Relaxed structures from a DFT study of these cases:
- tricarbonyl(1,3-cyclohexadiene)ruthenium adsorbed on hydroxylated monoclinic ZrO2(-111), with 4.5 bridging OH per nm²
- the reaction Ru(chd)(CO)3 → RuC9H8O3* (in which its C bonds to the surface's O; Ru(chd)(CO)3 = tricarbonyl(1,3-cyclohexadiene)ruthenium) on hydroxylated monoclinic ZrO2(-111), with 4.5 bridging OH per nm²
- the reaction Ru(chd)(CO)3 → Ru(chd)(CO)2* + CO (Ru(chd)(CO)3 = tricarbonyl(1,3-cyclohexadiene)ruthenium) on hydroxylated monoclinic ZrO2(-111), with 4.5 bridging OH per nm²
- the reaction O-H* + Ru(chd)(CO)3 → O-Ru(CO)3(chd·H)* (Ru(chd)(CO)3 = tricarbonyl(1,3-cyclohexadiene)ruthenium) on hydroxylated monoclinic ZrO2(-111), with 4.5 bridging OH per nm²

They can include metastable forms and reference structures, such as a clean host or a free molecule. Learned potentials proposed many of the starting structures, and made any amorphous part.

A slab (C8H20O80RuZr36), relaxed in r2SCAN+rVV10 with the first 45 atoms held:
145
Lattice="11.9703 0 0 -4.9808 11.1149 0 0 0 32.5" pbc="T T F"
H 0.136 2.003 6.001
H 6.455 5.707 6.001
H 0.808 9.414 6
H 7.439 2.71 6.131
H 1.79 6.416 6.131
H -3.862 10.115 6.135
O -0.314 2.757 6.399
O 6.005 6.461 6.4
O 0.357 10.167 6.4
O 7.946 3.331 6.665
O 2.297 7.037 6.664
O -3.355 10.739 6.665
O 10.665 0.424 7.316
O 5.014 4.129 7.315
O -0.636 7.834 7.316
O 4.15 0.677 7.63
O 8.146 0.699 7.563
Zr 9.684 2.355 7.648
O -1.501 4.382 7.631
O 2.496 4.404 7.561
Zr 4.033 6.059 7.648
O -3.154 8.109 7.562
O 4.819 8.087 7.63
Zr -1.617 9.764 7.648
Zr 3.741 2.632 8.046
Zr -1.91 6.337 8.046
Zr 4.411 10.042 8.046
Zr 6.226 0.108 8.101
Zr 0.575 3.813 8.1
Zr 6.894 7.518 8.101
O 1.75 2.014 8.175
O 8.07 5.719 8.178
O 2.42 9.424 8.178
Zr 0.501 0.4 8.405
Zr 6.821 4.106 8.405
Zr 1.17 7.811 8.405
O 5.89 2.14 8.743
O 0.24 5.845 8.743
O 6.559 9.55 8.743
O -0.659 2.231 9.026
O 5.661 5.936 9.027
O 0.01 9.641 9.027
O 8.57 3.07 9.241
O 2.919 6.775 9.241
O -2.731 10.48 9.24
O 3.799 3.016 9.987
O -1.853 6.721 9.992
O 4.467 10.419 9.988
O 6.685 0.194 10.315
O 1.031 3.903 10.318
O 7.361 7.608 10.323
O 0.243 0.312 10.546
O 6.562 4.02 10.546
O 0.91 7.727 10.545
Zr 5.562 2.031 10.845
Zr 6.232 9.438 10.843
Zr -0.097 5.741 10.858
O 4.244 0.465 11.006
O -1.408 4.168 11.013
O 4.917 7.874 11.008
Zr -0.285 2.341 11.165
Zr 6.04 6.048 11.171
Zr 0.389 9.748 11.163
Zr 8.617 3.553 11.263
Zr 2.969 7.262 11.261
Zr -2.679 10.97 11.259
O 9.74 1.722 11.413
O 4.094 5.432 11.418
O -1.557 9.142 11.426
Zr 8.423 0.157 11.585
Zr 2.775 3.869 11.579
Zr -2.861 7.559 11.599
O 1.775 1.88 11.873
O 8.097 5.578 11.888
O 2.446 9.284 11.884
O 7.298 1.989 12.111
O 1.655 5.702 12.106
O -3.995 9.403 12.121
O 4.539 2.88 12.442
O 5.212 10.291 12.439
O -1.113 6.586 12.462
O -0.231 2.826 13.191
O 6.089 6.541 13.195
O 0.463 10.28 13.183
O 8.986 3.643 13.391
O 3.349 7.369 13.393
O -2.32 11.096 13.402
O 8.1 0.045 13.69
O 2.447 3.755 13.684
O -3.212 7.453 13.709
Zr 1.521 1.792 14.009
Zr 7.843 5.477 14.024
Zr 2.204 9.185 14.028
O 0.929 7.593 14.222
O 0.268 0.18 14.267
Zr 7.769 2.082 14.33
O 6.584 3.881 14.269
Zr 2.1 5.792 14.321
Zr -3.549 9.489 14.293
Zr 4.594 3.264 14.381
Zr -1.052 6.975 14.436
Zr 5.266 10.672 14.376
O -1.479 8.984 14.727
Zr -0.652 10.972 14.747
O 9.839 1.511 14.798
Zr -1.352 3.541 14.784
O 0.191 5.18 14.825
O 4.187 5.223 14.801
Zr 4.964 7.238 14.788
O 5.838 1.493 14.852
O 6.506 8.903 14.866
O 3.317 1.759 15.119
O -2.333 5.443 15.091
O 3.993 9.172 15.123
O 0.394 2.56 15.766
O 6.725 6.289 15.766
O 1.044 9.958 15.753
O 8.651 3.133 16.031
O 2.968 6.842 16.02
O -2.718 10.567 16.075
H 7.256 6.964 16.207
H 0.901 3.186 16.294
H 1.824 0.254 16.387
H 8.201 3.884 16.435
H 2.495 7.569 16.443
H 1.535 10.517 16.365
O -0.769 7.227 16.898
C -1.467 8.066 17.33
H 6.587 9.466 17.399
Ru -2.548 9.401 17.995
H 7.443 7.266 18.344
C 7.226 9.446 18.278
H 0.479 0.457 18.409
C -1.143 10.417 18.736
C 7.748 8.223 18.753
C -4.215 10.63 18.873
O -0.301 10.95 19.314
C -3.189 8.377 19.755
H -2.659 7.472 20.035
C -4.013 10.673 20.376
H 1.622 0.395 20.627
C -3.424 9.35 20.893
H 6.995 10.878 20.862
H -2.476 9.529 21.405
H 7.879 8.889 21.631

A slab (C9H20O81RuZr36), relaxed in r2SCAN+rVV10 with the first 45 atoms held:
147
Lattice="11.9703 0 0 -4.9808 11.1149 0 0 0 32.5" pbc="T T F"
H 0.136 2.003 6.001
H 6.455 5.707 6.001
H 0.808 9.414 6
H 7.439 2.711 6.131
H 1.79 6.416 6.131
H -3.862 10.115 6.135
O -0.314 2.757 6.399
O 6.005 6.461 6.4
O 0.357 10.167 6.4
O 7.946 3.331 6.665
O 2.297 7.037 6.664
O -3.355 10.739 6.665
O 10.665 0.424 7.316
O 5.014 4.129 7.315
O -0.636 7.834 7.316
O 4.149 0.677 7.63
O 8.146 0.699 7.563
Zr 9.684 2.355 7.648
O -1.501 4.382 7.631
O 2.496 4.404 7.561
Zr 4.033 6.059 7.648
O -3.155 8.109 7.562
O 4.819 8.087 7.63
Zr -1.617 9.764 7.648
Zr 3.741 2.632 8.046
Zr -1.91 6.337 8.046
Zr 4.411 10.042 8.046
Zr 6.226 0.108 8.101
Zr 0.575 3.813 8.1
Zr 6.894 7.518 8.101
O 1.751 2.014 8.175
O 8.07 5.719 8.178
O 2.42 9.424 8.178
Zr 0.501 0.4 8.405
Zr 6.821 4.106 8.405
Zr 1.17 7.811 8.405
O 5.89 2.14 8.743
O 0.24 5.845 8.743
O 6.559 9.55 8.743
O -0.659 2.231 9.026
O 5.661 5.936 9.027
O 0.01 9.641 9.027
O 8.57 3.07 9.241
O 2.919 6.775 9.241
O -2.731 10.48 9.241
O 3.79 3.001 9.993
O -1.848 6.725 9.993
O 4.464 10.419 9.981
O 6.676 0.198 10.307
O 1.034 3.893 10.331
O 7.356 7.598 10.312
O 0.249 0.317 10.544
O 6.562 4.021 10.545
O 0.909 7.722 10.542
Zr 5.554 2.031 10.846
Zr 6.235 9.437 10.841
Zr -0.1 5.744 10.869
O 4.241 0.462 11.037
O -1.402 4.175 11.027
O 4.921 7.875 11.033
Zr 0.398 9.742 11.14
Zr -0.28 2.337 11.172
Zr 6.041 6.042 11.17
Zr 8.618 3.561 11.257
Zr 2.972 7.252 11.253
Zr -2.685 10.954 11.282
O 9.735 1.739 11.395
O 4.084 5.423 11.404
O -1.547 9.141 11.442
Zr 8.428 0.171 11.569
Zr 2.771 3.857 11.598
Zr -2.864 7.566 11.591
O 1.777 1.852 11.916
O 8.107 5.589 11.885
O 2.46 9.281 11.855
O 7.298 1.996 12.104
O 1.652 5.699 12.113
O -4.003 9.393 12.096
O 5.233 10.362 12.412
O 4.543 2.89 12.451
O -1.102 6.612 12.478
O -0.241 2.789 13.204
O 6.076 6.469 13.192
O 0.483 10.271 13.159
O 8.98 3.652 13.385
O 3.342 7.358 13.391
O -2.365 11.033 13.482
O 8.099 0.045 13.666
O 2.43 3.747 13.7
O -3.172 7.472 13.705
Zr 7.83 5.473 14.022
Zr 2.23 9.173 14
Zr 1.499 1.763 14.06
O 0.907 7.612 14.224
Zr 7.79 2.09 14.316
O 6.585 3.874 14.296
Zr 2.085 5.789 14.32
Zr 4.585 3.266 14.393
Zr -3.583 9.429 14.365
Zr 5.249 10.662 14.361
O 0.284 0.141 14.478
Zr -1.066 7.018 14.457
O 6.378 8.834 14.592
Zr -0.549 10.995 14.707
O 5.856 1.493 14.833
O 9.829 1.521 14.779
Zr -1.357 3.561 14.787
O 0.163 5.22 14.818
O 4.167 5.21 14.817
Zr 4.962 7.245 14.778
O -1.523 9.088 14.958
O 3.315 1.725 15.094
O -2.338 5.464 15.078
O 3.966 9.189 15.125
O 6.733 6.304 15.746
O 1.133 9.948 15.702
O 0.373 2.621 15.771
O 8.678 3.149 16.03
O 2.931 6.849 16.017
H 0.879 3.21 16.339
H 7.269 6.919 16.266
H 1.607 10.501 16.33
H 8.229 3.902 16.433
H 2.435 7.58 16.406
O -3.759 9.12 16.48
H 7.274 9.017 16.708
O -0.919 7.022 17.022
O 4.16 0.186 17.217
H 4.774 10.757 17.27
H -4.839 11.106 17.349
H 4.545 8.3 17.501
C -1.651 7.707 17.614
C -1.592 10.568 17.693
C 5.365 8.814 17.994
C 5.287 10.308 18.13
Ru -2.646 9.156 18.323
C 6.659 10.971 18.326
H 6.317 7.024 18.583
C 6.328 8.109 18.616
H 11.506 0.864 18.724
H 4.636 10.532 18.988
C -4.42 10.173 19.271
C 7.36 8.771 19.399
C -1.764 9.089 19.958
H -4.05 10.71 20.136
H 7.648 8.274 20.319
O -1.232 9.042 20.974

A slab (C9H20O81RuZr36), relaxed in r2SCAN+rVV10 with the first 45 atoms held:
147
Lattice="11.9703 0 0 -4.9808 11.1149 0 0 0 32.5" pbc="T T F"
H 0.136 2.003 6.001
H 6.455 5.707 6.001
H 0.808 9.414 6
H 7.439 2.71 6.131
H 1.79 6.416 6.131
H -3.862 10.115 6.135
O -0.314 2.757 6.399
O 6.005 6.461 6.4
O 0.357 10.167 6.4
O 7.946 3.331 6.665
O 2.297 7.037 6.664
O -3.355 10.739 6.665
O 10.665 0.424 7.316
O 5.014 4.129 7.315
O -0.636 7.834 7.316
O 4.15 0.677 7.63
O 8.146 0.699 7.563
Zr 9.684 2.355 7.648
O -1.501 4.382 7.631
O 2.496 4.404 7.561
Zr 4.033 6.059 7.648
O -3.154 8.109 7.562
O 4.819 8.087 7.63
Zr -1.617 9.764 7.648
Zr 3.741 2.632 8.046
Zr -1.91 6.337 8.046
Zr 4.411 10.042 8.046
Zr 6.226 0.108 8.101
Zr 0.575 3.813 8.1
Zr 6.894 7.518 8.101
O 1.75 2.014 8.175
O 8.07 5.719 8.178
O 2.42 9.424 8.178
Zr 0.501 0.4 8.405
Zr 6.821 4.106 8.405
Zr 1.17 7.811 8.405
O 5.89 2.14 8.743
O 0.24 5.845 8.743
O 6.559 9.55 8.743
O -0.659 2.231 9.026
O 5.661 5.936 9.027
O 0.01 9.641 9.027
O 8.57 3.07 9.241
O 2.919 6.775 9.241
O -2.731 10.48 9.241
O 3.789 3.003 9.989
O -1.861 6.711 9.986
O 4.463 10.416 9.982
O 6.681 0.181 10.325
O 1.034 3.895 10.318
O 7.344 7.596 10.309
O 0.247 0.322 10.548
O 6.563 4.027 10.539
O 0.911 7.724 10.549
Zr 5.556 2.03 10.837
Zr -0.081 5.734 10.848
Zr 6.23 9.437 10.832
O 4.255 0.454 11.044
O -1.408 4.177 11.015
O 4.918 7.869 11.06
Zr -0.28 2.345 11.165
Zr 6.033 6.042 11.167
Zr 0.383 9.738 11.188
Zr 8.617 3.568 11.255
Zr 2.96 7.231 11.289
Zr -2.679 10.963 11.269
O 9.737 1.734 11.415
O 4.093 5.424 11.401
O -1.566 9.131 11.401
Zr 8.42 0.167 11.566
Zr 2.775 3.878 11.604
Zr -2.881 7.568 11.572
O 1.791 1.881 11.904
O 8.073 5.59 11.902
O 2.459 9.252 11.912
O 7.303 2.011 12.097
O 1.635 5.695 12.114
O -4.01 9.395 12.092
O 4.564 2.899 12.42
O -1.11 6.619 12.434
O 5.209 10.314 12.405
O -0.221 2.847 13.177
O 6.036 6.468 13.24
O 0.424 10.144 13.238
O 8.976 3.679 13.396
O -2.312 11.003 13.397
O 3.359 7.253 13.47
O 8.091 0.066 13.654
O 2.549 3.821 13.709
O -3.22 7.462 13.679
Zr 1.501 1.788 14.017
Zr 7.821 5.487 14.049
Zr 2.186 9.167 14.033
O 0.273 0.197 14.245
Zr 7.794 2.085 14.306
O 6.584 3.859 14.316
Zr -3.521 9.499 14.31
Zr 5.26 10.736 14.321
Zr 4.667 3.078 14.388
Zr -1.09 6.953 14.376
O 0.95 7.543 14.41
Zr 2.04 5.756 14.51
O 9.85 1.548 14.737
O 0.098 5.181 14.731
O 5.853 1.422 14.77
Zr -1.357 3.559 14.785
Zr 5.064 7.439 14.786
O -1.48 8.902 14.846
O 6.468 8.955 14.758
Zr -0.695 10.874 14.885
O 3.312 1.674 15.03
O -2.36 5.478 15.137
O 3.996 9.275 15.089
O 4.139 4.754 15.568
O 0.396 2.613 15.731
O 6.686 6.37 15.715
O 1.116 9.926 15.751
O 8.683 3.099 16.03
O 3.331 6.98 16.038
O -2.732 10.512 16.036
H 0.954 3.276 16.181
H 1.808 0.157 16.432
O 2.149 4.648 16.445
H 2.932 7.753 16.448
H 1.544 10.485 16.404
H 8.233 3.79 16.531
C 3.38 4.375 16.621
H 6.737 5.969 16.591
O 4.626 0.566 17.263
C 4.472 1.681 17.591
O 6.88 4.643 17.997
C 5.817 4.174 18.087
H 1.289 2.816 18.231
Ru 4.138 3.376 18.261
C 2.089 2.819 18.964
H 2.126 0.695 19.228
H 1.979 5.014 19.187
C 2.465 4.095 19.486
C 2.16 1.593 19.85
C 3.637 4.101 20.284
C 4.272 2.832 20.442
H 4.029 0.709 20.527
H 1.266 1.56 20.485
H 4.071 5.03 20.636
C 3.431 1.603 20.714
H 5.255 2.835 20.904
H 3.168 1.578 21.779
